Relaxed surfaces of ZrTaSb (I4/mmm)

Miller indices refer to the conventional cell with roughly a = 4.1 Å, c = 14.7 Å. A slab's termination, or an adsorbate's site, needn't be the most stable one. Unless it was free, the lattice is the bulk crystal's, which may come from another functional.

A (001) slab with Sb2Zr2 beyond the crystal's formula (4 Sb, 2 Ta and 4 Zr atoms), relaxed in PBEsol:
10
Lattice="4.076 0 0 0 4.076 0 0 0 25.7189" pbc="T T F"
Sb 0 0 7.331
Zr 2.038 2.038 8.007
Zr 0 0 10.34
Sb 2.038 2.038 10.817
Ta 2.038 0 12.859
Ta 0 2.038 12.859
Sb 2.038 2.038 14.902
Zr 0 0 15.379
Zr 2.038 2.038 17.712
Sb 0 0 18.388

A (001) slab (4 Sb, 4 Ta and 4 Zr atoms), relaxed in PBEsol:
12
Lattice="4.076 0 0 0 4.076 0 0 0 27.3212" pbc="T T F"
Zr 0 0 7.717
Sb 2.038 2.038 7.777
Ta 2.038 0 9.959
Ta 0 2.038 9.959
Sb 2.038 2.038 12.011
Zr 0 0 12.392
Zr 2.038 2.038 14.929
Sb 0 0 15.31
Ta 2.038 0 17.362
Ta 0 2.038 17.362
Sb 0 0 19.544
Zr 2.038 2.038 19.605

A (001) slab with Sb2Ta2 beyond the crystal's formula (8 Sb, 8 Ta and 6 Zr atoms), relaxed in PBEsol:
22
Lattice="4.076 0 0 0 8.152 0 0 0 27.3212" pbc="T T F"
Zr 0 8.141 7.721
Sb 2.038 2.109 7.831
Sb 2.038 6.027 7.832
Ta 0 2.095 9.922
Ta 2.038 4.072 9.894
Ta 0 6.043 9.928
Ta 2.038 8.141 9.962
Sb 2.038 2.042 11.974
Sb 2.038 6.091 11.999
Zr 0 0.003 12.407
Zr 0 4.051 12.448
Zr 2.038 2.063 14.873
Zr 2.038 6.111 14.914
Sb 0 0.023 15.322
Sb 0 4.072 15.347
Ta 2.038 0.071 17.394
Ta 0 2.042 17.427
Ta 2.038 4.019 17.399
Ta 0 6.125 17.359
Sb 0 0.087 19.489
Sb 0 4.005 19.49
Zr 2.038 6.125 19.6
